Relaxed crystal structures

Zr2Sn3Te2 (Cmcm), relaxed in r2SCAN+rVV10:
{"group": "Cmcm", "cell": {"a": 4.049, "b": 42.842, "c": 4.053}, "sites": [["Zr", "4c", 0, 0.9001, 0.25], ["Zr", "4c", 0, 0.6959, 0.25], ["Te", "4c", 0, 0.6224, 0.25], ["Te", "4c", 0, 0.8281, 0.25], ["Sn", "4c", 0, 0.0314, 0.25], ["Sn", "4c", 0, 0.451, 0.25], ["Sn", "4c", 0, 0.25, 0.25]]}

CsV9Sn7Sb4 (P6/mmm), relaxed in r2SCAN+rVV10:
{"group": "P6/mmm", "cell": {"a": 5.472, "c": 18.573}, "sites": [["Cs", "1b", 0, 0, 0.5], ["V", "3f", 0.5, 0, 0], ["V", "6i", 0.5, 0, 0.2496], ["Sn", "1a", 0, 0, 0], ["Sn", "2e", 0, 0, 0.2433], ["Sn", "4h", "1/3", "2/3", 0.1249], ["Sb", "4h", "1/3", "2/3", 0.3697]]}

CsV8MoSn6Sb5 (Cmmm), relaxed in r2SCAN+rVV10:
{"group": "Cmmm", "cell": {"a": 5.475, "b": 9.473, "c": 18.575}, "sites": [["Cs", "2d", 0, 0, 0.5], ["Mo", "2b", 0.5, 0, 0], ["V", "4e", 0.25, 0.25, 0], ["V", "4l", 0, 0.5, 0.2507], ["V", "8m", 0.25, 0.25, 0.2503], ["Sb", "2a", 0, 0, 0], ["Sn", "4k", 0, 0, 0.243], ["Sn", "8n", 0, 0.3319, 0.1261], ["Sb", "8n", 0, 0.3339, 0.3699]]}

CsV7Cr2Sn7Sb4 (Cmmm), relaxed in r2SCAN+rVV10:
{"group": "Cmmm", "cell": {"a": 5.568, "b": 9.412, "c": 18.582}, "sites": [["Cs", "2d", 0, 0, 0.5], ["V", "2b", 0.5, 0, 0], ["V", "4e", 0.25, 0.25, 0], ["Cr", "4l", 0, 0.5, 0.2494], ["V", "8m", 0.25, 0.25, 0.2493], ["Sn", "2a", 0, 0, 0], ["Sn", "4k", 0, 0, 0.2431], ["Sn", "8n", 0, 0.3317, 0.125], ["Sb", "8n", 0, 0.3328, 0.3701]]}

CsHfV12Sn7Sb7 (P-6m2), relaxed in r2SCAN+rVV10:
{"group": "P-6m2", "cell": {"a": 5.444, "c": 23.078}, "sites": [["Cs", "1b", 0, 0, 0.5], ["Hf", "1a", 0, 0, 0], ["Sn", "1c", "1/3", "2/3", 0], ["Sb", "1e", "2/3", "1/3", 0], ["V", "6n", 0.4997, 0.5003, 0.0976], ["V", "6n", 0.4999, 0.5001, 0.2988], ["Sb", "2g", 0, 0, 0.1265], ["Sn", "2g", 0, 0, 0.2891], ["Sn", "2h", "1/3", "2/3", 0.1983], ["Sn", "2i", "2/3", "1/3", 0.1983], ["Sb", "2h", "1/3", "2/3", 0.3949], ["Sb", "2i", "2/3", "1/3", 0.3949]]}
